Relaxed structures from a DFT study of one Al atom on free-standing graphene with a six-atom hole (one ring) whose 6 rim atoms are replaced by O

They can include metastable forms and reference structures, such as a clean host or a free molecule. Learned potentials proposed many of the starting structures, and made any amorphous part.

A slab (AlC60O6), relaxed in r2SCAN+rVV10:
67
Lattice="14.7285 0 0 -7.3642 12.7552 0 0 0 14" pbc="T T F"
C 3.612 0.697 0.038
C 6.088 0.702 0.032
C 8.563 0.702 0.024
C 11.023 0.696 0.022
O 2.409 1.407 0.041
C 4.852 1.4 0.038
C 7.327 1.414 0.031
C 9.797 1.409 0.026
O 12.256 1.388 0.027
O -0.034 2.818 0.033
C 2.4 2.8 0.038
C 4.864 2.822 0.04
C 7.33 2.825 0.037
C 9.795 2.826 0.032
C 12.27 2.819 0.031
C -1.243 3.51 0.032
C 1.188 3.506 0.034
C 3.627 3.526 0.039
C 6.094 3.532 0.04
C 8.567 3.535 0.036
C 11.037 3.524 0.033
C -1.258 4.934 0.031
C 1.196 4.931 0.03
C 3.642 4.944 0.034
C 11.021 4.946 0.035
C 6.1 4.957 0.039
C 8.563 4.957 0.039
C -2.482 5.653 0.032
C -0.03 5.651 0.027
C 2.418 5.653 0.028
C 4.876 5.662 0.035
C 7.333 5.673 0.039
C 9.788 5.662 0.037
C -2.486 7.081 0.03
C -0.033 7.07 0.022
C 2.421 7.081 0.021
C 4.881 7.089 0.029
C 7.334 7.091 0.037
C 9.784 7.09 0.037
C -3.721 7.798 0.034
C -1.263 7.787 0.024
C 1.199 7.787 0.017
C 3.657 7.799 0.021
C 6.108 7.804 0.032
C 8.562 7.813 0.037
C -3.733 9.219 0.033
C -1.269 9.212 0.022
C 1.202 9.211 0.013
C 3.667 9.22 0.015
C 6.116 9.229 0.027
C 8.56 9.236 0.035
C -4.96 9.943 0.035
C -2.498 9.923 0.028
C -0.033 9.919 0.016
C 2.432 9.92 0.011
C 4.909 9.917 0.02
O 7.326 9.931 0.033
O -4.954 11.338 0.036
C -2.511 11.346 0.029
C -0.037 11.332 0.019
C 2.435 11.34 0.013
O 4.905 11.362 0.018
C -3.749 12.049 0.034
C -1.274 12.044 0.026
C 1.201 12.044 0.018
C 3.655 12.064 0.017
Al 6.735 12.591 0.036

A slab (AlC60O6), relaxed in r2SCAN+rVV10:
67
Lattice="14.7285 0 0 -7.3642 12.7552 0 0 0 14" pbc="T T F"
C 3.652 0.715 0.02
C 6.129 0.716 0.02
C 8.606 0.717 0.019
C 11.08 0.72 0.018
O 2.449 1.418 0.02
C 4.893 1.414 0.02
C 7.368 1.428 0.019
C 9.84 1.421 0.018
O 12.287 1.42 0.018
O 0.001 2.831 0.019
C 2.434 2.814 0.02
C 4.901 2.836 0.02
C 7.368 2.839 0.019
C 9.834 2.841 0.019
C 12.3 2.827 0.019
C -1.209 3.522 0.019
C 1.217 3.516 0.02
C 3.663 3.537 0.02
C 6.131 3.545 0.02
C 8.604 3.549 0.019
C 11.073 3.543 0.019
C -1.224 4.946 0.019
C 1.23 4.941 0.02
C 3.676 4.956 0.02
C 6.136 4.97 0.02
C 8.598 4.972 0.019
C 11.056 4.964 0.019
C -2.446 5.668 0.02
C 0.004 5.664 0.02
C 2.451 5.663 0.02
C 4.912 5.671 0.02
C 7.369 5.686 0.02
C 9.823 5.679 0.019
C -2.45 7.096 0.02
C 0.003 7.084 0.02
C 2.454 7.09 0.019
C 4.914 7.099 0.019
C 7.369 7.106 0.019
C 9.818 7.108 0.02
C -3.684 7.813 0.02
C -1.227 7.802 0.02
C 1.234 7.8 0.019
C 3.689 7.806 0.019
C 6.142 7.813 0.019
C 8.594 7.83 0.02
C -3.692 9.234 0.02
C -1.231 9.227 0.02
C 1.237 9.226 0.019
C 3.693 9.226 0.019
C 6.128 9.234 0.019
C 8.607 9.253 0.019
C -2.459 9.938 0.02
C 0.004 9.934 0.019
C 2.467 9.936 0.018
C 4.93 9.925 0.018
C -4.919 9.957 0.02
O 7.352 9.965 0.019
C 0.004 11.348 0.019
O -4.916 11.353 0.02
C -2.471 11.362 0.02
C 2.481 11.359 0.018
O 4.951 11.35 0.018
C -3.704 12.068 0.02
C -1.232 12.058 0.02
C 1.244 12.058 0.019
C 3.707 12.081 0.018
Al 7.051 12.207 0.021

A slab (AlC60O6), relaxed in r2SCAN+rVV10:
67
Lattice="14.7285 0 0 -7.3642 12.7552 0 0 0 14" pbc="T T F"
C 3.642 0.716 7.029
C 6.119 0.717 7.045
C 8.596 0.718 7.047
C 11.07 0.72 7.033
O 2.439 1.419 7.02
C 4.882 1.415 7.036
C 7.358 1.428 7.046
C 9.831 1.422 7.039
O 12.277 1.421 7.023
O -0.009 2.832 7.011
C 2.424 2.814 7.016
C 4.89 2.837 7.028
C 7.358 2.84 7.036
C 9.823 2.841 7.03
C 12.29 2.828 7.017
C -1.22 3.522 7.01
C 1.207 3.517 7.01
C 3.652 3.538 7.018
C 6.121 3.546 7.028
C 8.594 3.549 7.028
C 11.062 3.543 7.017
C -1.234 4.946 7.004
C 1.219 4.942 7.006
C 3.666 4.957 7.012
C 6.126 4.971 7.018
C 8.588 4.972 7.016
C 11.046 4.964 7.008
C -2.457 5.668 7.003
C -0.007 5.664 7.004
C 2.441 5.664 7.008
C 4.901 5.672 7.013
C 7.359 5.687 7.014
C 9.812 5.68 7.008
C -2.46 7.097 7.003
C -0.008 7.085 7.007
C 2.443 7.091 7.01
C 4.903 7.1 7.011
C 7.359 7.107 7.008
C 9.808 7.109 7.005
C -3.695 7.814 7.005
C -1.238 7.803 7.009
C 1.223 7.801 7.013
C 3.679 7.807 7.013
C 6.131 7.814 7.011
C 8.584 7.83 7.006
C -3.702 9.235 7.012
C -1.242 9.228 7.02
C 1.227 9.227 7.025
C 3.683 9.227 7.021
C 6.117 9.234 7.013
C 8.597 9.253 7.008
C -2.47 9.939 7.022
C -0.006 9.934 7.03
C 2.456 9.937 7.029
C 4.919 9.927 7.02
C -4.929 9.957 7.013
O 7.342 9.966 7.008
C -0.006 11.348 7.042
O -4.927 11.353 7.018
C -2.481 11.363 7.032
C 2.471 11.36 7.038
O 4.941 11.351 7.021
C -3.714 12.068 7.027
C -1.242 12.059 7.043
C 1.234 12.059 7.046
C 3.697 12.081 7.033
Al 7.049 12.203 6.953
